Relaxed surfaces of CuRhTe4 (P2/m)

Miller indices refer to the conventional cell with roughly a = 5.2 Å, b = 3.9 Å, c = 7.2 Å, beta = 89.3°. A slab's termination, or an adsorbate's site, needn't be the most stable one. Unless it was free, the lattice is the bulk crystal's, which may come from another functional.

A (100) slab (3 Cu, 3 Rh and 12 Te atoms), relaxed in r2SCAN+rVV10:
18
Lattice="3.9642 0 0 0 7.0785 0 0 0 27.9988" pbc="T T F"
Te 0 4.216 7.11
Te 1.982 1.106 7.403
Cu 0 6.771 8.289
Rh 1.982 3.435 8.731
Te 1.982 5.866 9.648
Te 0 2.569 10.241
Te 0 4.365 12.462
Te 1.982 1.073 12.835
Rh 1.982 3.467 13.999
Cu 0 7.006 13.999
Te 1.982 5.862 15.164
Te 0 2.57 15.537
Te 0 4.365 17.758
Te 1.982 1.069 18.351
Rh 1.982 3.499 19.268
Cu 0 0.163 19.71
Te 1.982 5.828 20.595
Te 0 2.719 20.889
